Crystal record: CaRuGa2 (Pnma)

The starting structure is a guess, made by putting other elements into another crystal's structure, and relaxing or resizing it with learned potentials.

We optimised the atoms and lattice with plane-wave r2SCAN in our DFT code, keeping the symmetry. We then ran the hybrid HSE06 (our DFT code) on the result. For comparison we relaxed it with PBEsol (our DFT code).

Computing times, on virtual CPUs of a shared AMD EPYC server
Method | k-points | One run
r2SCAN (our DFT code) | 4×4×5 | 98 s on 1 CPU
r2SCAN (VASP) | 4×4×5 | not given
PBEsol (our DFT code) | 4×4×5 | 67 s on 1 CPU
r2SCAN-L (VASP) | 4×4×5 | not given
r2SCAN+SOC (our DFT code) | 4×4×5 | 2.1 min on 4 CPUs
HSE06 (our DFT code) | 4×4×5 | 1.7 min on 6 CPUs
One run is the wall time to compute the 16-atom cell from scratch, at fixed geometry with those k-points, plus any analysis of its bands, orbitals and charges, which differs between methods.

HSE06 tends to make a metal's bands too wide and its moments too large, so a GGA is often nearer to measurement. The density of states is a broadened average over interpolated bands, and can be 20% or more from the value at the Fermi level itself.

The crystal is orthorhombic (Pnma). Its primitive cell in extended XYZ format, in Å:
16
Lattice="7.3732 0 0 0 6.8033 0 0 0 5.9969" pbc="T T T"
Ca 3.95 5.102 3.643
Ca 3.424 1.701 2.354
Ca 7.11 1.701 0.645
Ca 0.263 5.102 5.352
Ga 4.827 3.758 0.532
Ga 2.546 3.045 5.465
Ga 6.232 3.045 3.53
Ga 1.141 3.758 2.467
Ga 1.141 6.447 2.467
Ga 6.232 0.357 3.53
Ga 2.546 0.357 5.465
Ga 4.827 6.447 0.532
Ru 6.333 5.102 2.053
Ru 1.04 1.701 3.943
Ru 4.727 1.701 5.052
Ru 2.646 5.102 0.945

Property | Method and value
Formation energy (eV/atom) | r2SCAN gives −0.492, PBEsol gives −0.438
Volume per atom (Å³) | r2SCAN gives 18.80, PBEsol gives 18.45
Bulk modulus (GPa) | PBEsol gives 97
Density of states within 0.4 eV of E_F (states/eV per atom) | r2SCAN gives 0.47, HSE06 gives 0.39, PBEsol gives 0.51
Shear modulus (GPa) | PBEsol gives 34
Debye temperature from elasticity (K) | PBEsol gives 295

It has no band gap in r2SCAN, and the states at the Fermi level are mainly Ga p and Ru d. It has none in HSE06 either.

At 0 K, PBEsol finds no imaginary vibration at the zone centre.